Relaxed structures from a DFT study of H at the Σ11 (113)[1-10] symmetric tilt grain boundary in fcc Cu

They can include metastable forms and reference structures, such as a clean host or a free molecule. Learned potentials proposed many of the starting structures, and made any amorphous part.

A bicrystal and its third vector (Cu176H), relaxed in r2SCAN:
177
Lattice="5.0567 -8.3857 -0.0001 5.0567 8.3857 -0.0002 -0.0007 0 24.0292" pbc="T T T"
Cu 5.701 -6.268 0.001
Cu 1.908 -2.075 0
Cu 4.437 -2.074 0
Cu 6.965 -2.074 0
Cu 3.173 2.119 0
Cu 5.701 2.118 0
Cu 8.229 2.119 0
Cu 4.437 6.31 0
Cu 3.173 -3.992 1.196
Cu 5.7 -3.992 1.196
Cu 1.908 0.2 1.195
Cu 4.436 0.201 1.196
Cu 6.965 0.2 1.196
Cu 9.493 0.2 1.195
Cu 3.171 4.393 1.196
Cu 5.7 4.393 1.195
Cu 4.437 -5.91 2.205
Cu 3.173 -1.717 2.205
Cu 5.701 -1.717 2.205
Cu 8.228 -1.717 2.205
Cu 1.908 2.476 2.205
Cu 4.437 2.476 2.204
Cu 6.965 2.476 2.204
Cu 5.701 6.669 2.204
Cu 4.438 -3.621 3.33
Cu 6.965 -3.621 3.33
Cu 0.644 0.571 3.328
Cu 3.173 0.572 3.328
Cu 5.701 0.572 3.328
Cu 8.229 0.572 3.328
Cu 4.436 4.765 3.327
Cu 6.966 4.765 3.327
Cu 5.702 -5.533 4.374
Cu 1.91 -1.341 4.374
Cu 4.438 -1.34 4.376
Cu 6.965 -1.34 4.376
Cu 3.174 2.852 4.374
Cu 5.702 2.853 4.375
Cu 8.229 2.852 4.374
Cu 4.437 7.045 4.374
Cu 3.174 -3.242 5.474
Cu 5.702 -3.241 5.477
Cu 1.91 0.951 5.472
Cu 4.439 0.95 5.473
Cu 6.965 0.951 5.473
Cu 9.494 0.951 5.472
Cu 3.173 5.144 5.474
Cu 5.702 5.144 5.471
Cu 4.438 -5.151 6.529
Cu 6.967 -5.151 6.529
Cu 0.646 -0.959 6.529
Cu 3.174 -0.958 6.531
Cu 5.703 -0.958 6.536
Cu 8.231 -0.958 6.531
Cu 4.438 3.235 6.531
Cu 6.967 3.235 6.531
Cu 5.703 -7.055 7.627
Cu 1.91 -2.861 7.628
Cu 4.438 -2.859 7.632
Cu 6.969 -2.859 7.632
Cu 3.176 1.333 7.627
Cu 5.703 1.335 7.631
Cu 8.231 1.333 7.627
Cu 4.44 5.525 7.628
Cu 3.174 -4.773 8.677
Cu 5.703 -4.773 8.673
Cu 1.911 -0.584 8.676
Cu 4.437 -0.575 8.68
Cu 6.97 -0.575 8.68
Cu 9.496 -0.584 8.676
Cu 3.176 3.613 8.677
Cu 5.704 3.614 8.678
Cu 4.438 -6.686 9.792
Cu 3.173 -2.481 9.805
Cu 5.704 -2.474 9.797
Cu 8.235 -2.481 9.804
Cu 1.913 1.699 9.792
Cu 4.44 1.709 9.803
Cu 6.968 1.709 9.803
Cu 5.704 5.899 9.802
Cu 4.408 -4.4 10.8
Cu 7.001 -4.4 10.799
Cu 0.648 -0.22 10.815
Cu 3.17 -0.207 10.815
Cu 5.704 -0.203 10.816
Cu 8.239 -0.207 10.815
Cu 4.446 3.981 10.817
Cu 6.963 3.981 10.817
Cu 5.705 -6.389 12.015
H 5.704 -4.612 12.015
Cu 1.912 -2.136 12.015
Cu 4.432 -2.092 12.015
Cu 6.978 -2.092 12.015
Cu 3.193 2.048 12.015
Cu 8.217 2.048 12.015
Cu 5.705 2.064 12.015
Cu 4.44 6.249 12.015
Cu 4.408 -4.4 13.231
Cu 7.001 -4.4 13.23
Cu 0.648 -0.22 13.215
Cu 3.17 -0.207 13.215
Cu 5.704 -0.203 13.214
Cu 8.239 -0.207 13.215
Cu 4.446 3.981 13.213
Cu 6.963 3.981 13.213
Cu 4.438 -6.686 14.238
Cu 3.174 -2.481 14.226
Cu 5.704 -2.474 14.233
Cu 8.235 -2.481 14.226
Cu 1.914 1.699 14.238
Cu 4.44 1.709 14.227
Cu 6.968 1.709 14.227
Cu 5.704 5.899 14.228
Cu 3.174 -4.773 15.353
Cu 5.704 -4.773 15.358
Cu 1.911 -0.584 15.355
Cu 4.437 -0.575 15.351
Cu 6.97 -0.575 15.35
Cu 9.496 -0.584 15.354
Cu 3.177 3.613 15.353
Cu 5.704 3.614 15.353
Cu 5.703 -7.055 16.403
Cu 1.91 -2.861 16.402
Cu 4.438 -2.859 16.398
Cu 6.969 -2.859 16.398
Cu 3.176 1.333 16.403
Cu 5.703 1.334 16.399
Cu 8.231 1.333 16.403
Cu 4.44 5.525 16.402
Cu 4.438 -5.151 17.501
Cu 6.967 -5.151 17.501
Cu 0.646 -0.959 17.501
Cu 3.174 -0.958 17.499
Cu 5.703 -0.958 17.494
Cu 8.231 -0.958 17.499
Cu 4.438 3.235 17.499
Cu 6.967 3.235 17.499
Cu 3.174 -3.242 18.557
Cu 5.702 -3.241 18.553
Cu 1.91 0.951 18.558
Cu 4.439 0.95 18.557
Cu 6.965 0.95 18.557
Cu 9.494 0.951 18.558
Cu 3.173 5.144 18.556
Cu 5.702 5.144 18.559
Cu 5.701 -5.533 19.656
Cu 1.909 -1.341 19.656
Cu 4.438 -1.34 19.654
Cu 6.965 -1.34 19.654
Cu 3.174 2.852 19.656
Cu 5.701 2.853 19.655
Cu 8.229 2.852 19.656
Cu 4.437 7.045 19.656
Cu 4.437 -3.621 20.7
Cu 6.964 -3.621 20.7
Cu 0.644 0.571 20.702
Cu 3.173 0.572 20.702
Cu 5.701 0.572 20.702
Cu 8.229 0.572 20.702
Cu 4.436 4.765 20.703
Cu 6.966 4.765 20.703
Cu 4.436 -5.91 21.826
Cu 3.173 -1.717 21.825
Cu 5.7 -1.717 21.825
Cu 8.228 -1.717 21.825
Cu 1.908 2.476 21.825
Cu 4.436 2.476 21.826
Cu 6.964 2.476 21.826
Cu 5.7 6.669 21.826
Cu 3.173 -3.992 22.834
Cu 5.7 -3.992 22.834
Cu 1.908 0.2 22.834
Cu 4.436 0.2 22.834
Cu 6.964 0.2 22.834
Cu 9.493 0.2 22.834
Cu 3.171 4.393 22.834
Cu 5.7 4.393 22.835

A bicrystal and its third vector (Cu66H), relaxed in r2SCAN:
67
Lattice="3.7926 -4.1928 -0.0001 3.7926 4.1928 -0.0001 -0.0007 0.0001 24.1383" pbc="T T T"
Cu 1.903 -2.067 0.001
Cu 4.432 -2.067 0.001
Cu 3.168 2.126 0.001
Cu 1.904 0.207 1.197
Cu 4.432 0.207 1.198
Cu 6.96 0.207 1.197
Cu 3.168 -1.713 2.21
Cu 5.696 -1.713 2.21
Cu 4.432 2.481 2.21
Cu 0.639 0.577 3.335
Cu 3.168 0.577 3.337
Cu 5.696 0.577 3.337
Cu 1.903 -1.336 4.388
Cu 4.432 -1.335 4.387
Cu 3.168 2.857 4.388
Cu 3.168 -3.238 5.487
Cu 1.903 0.955 5.487
Cu 4.432 0.955 5.489
Cu 3.168 -0.954 6.551
Cu 5.696 -0.954 6.551
Cu 4.432 3.241 6.556
Cu 3.168 1.336 7.649
Cu 5.695 1.336 7.649
Cu 4.432 -2.855 7.651
Cu 1.906 -0.576 8.706
Cu 4.432 -0.577 8.707
Cu 6.958 -0.576 8.705
Cu 3.165 -2.487 9.829
Cu 1.906 1.706 9.829
Cu 4.432 1.722 9.828
Cu 3.141 -0.205 10.844
Cu 5.723 -0.205 10.844
Cu 0.639 -0.216 10.864
Cu 4.431 -2.199 12.07
H 4.431 -0.41 12.07
Cu 3.169 2.073 12.07
Cu 5.693 2.073 12.07
Cu 0.639 -0.216 13.276
Cu 3.14 -0.205 13.295
Cu 5.722 -0.205 13.295
Cu 3.164 -2.487 14.311
Cu 1.906 1.706 14.311
Cu 4.431 1.722 14.311
Cu 1.905 -0.576 15.434
Cu 4.431 -0.576 15.433
Cu 6.957 -0.576 15.434
Cu 4.431 -2.855 16.488
Cu 3.168 1.336 16.49
Cu 5.694 1.336 16.49
Cu 3.167 -0.954 17.589
Cu 5.695 -0.954 17.589
Cu 4.431 3.241 17.584
Cu 3.167 -3.238 18.653
Cu 1.902 0.955 18.652
Cu 4.431 0.955 18.651
Cu 1.902 -1.335 19.752
Cu 4.431 -1.335 19.752
Cu 3.167 2.857 19.752
Cu 0.639 0.577 20.804
Cu 3.167 0.577 20.803
Cu 5.695 0.577 20.803
Cu 3.167 -1.712 21.93
Cu 5.695 -1.712 21.93
Cu 4.431 2.481 21.93
Cu 1.903 0.207 22.942
Cu 4.431 0.207 22.942
Cu 6.959 0.207 22.942

A bicrystal and its third vector (Cu44H), relaxed in r2SCAN:
45
Lattice="5.0567 0 -0.0004 -1.2642 4.1928 0.0001 -0.002 0.0002 24.1246" pbc="T T T"
Cu 0.643 2.115 0.001
Cu 3.172 2.116 0
Cu 1.904 0.197 1.197
Cu 4.431 0.198 1.197
Cu -0.624 2.473 2.208
Cu 1.904 2.473 2.208
Cu 0.639 0.57 3.332
Cu 3.167 0.569 3.333
Cu 0.638 2.852 4.382
Cu 3.167 2.852 4.381
Cu 1.902 0.952 5.48
Cu 4.431 0.953 5.479
Cu -0.628 3.24 6.541
Cu 1.903 3.239 6.54
Cu 0.638 1.341 7.637
Cu 3.166 1.339 7.635
Cu 0.637 3.619 8.69
Cu 3.166 3.621 8.691
Cu 1.905 1.715 9.807
Cu 4.425 1.716 9.816
Cu -0.651 3.997 10.834
Cu 1.929 3.982 10.834
Cu 0.628 2.031 12.063
Cu 3.178 2.058 12.063
H 0.644 3.796 12.063
Cu -0.649 3.997 13.293
Cu 1.931 3.982 13.291
Cu 1.907 1.715 14.318
Cu 4.427 1.716 14.31
Cu 0.64 3.619 15.437
Cu 3.169 3.621 15.434
Cu 0.641 1.342 16.488
Cu 3.169 1.339 16.49
Cu -0.624 3.241 17.585
Cu 1.906 3.24 17.586
Cu 1.905 0.952 18.645
Cu 4.434 0.953 18.646
Cu 0.641 2.852 19.744
Cu 3.17 2.852 19.745
Cu 0.643 0.57 20.794
Cu 3.171 0.57 20.793
Cu -0.622 2.473 21.919
Cu 1.906 2.473 21.917
Cu 1.908 0.197 22.929
Cu 4.435 0.198 22.929
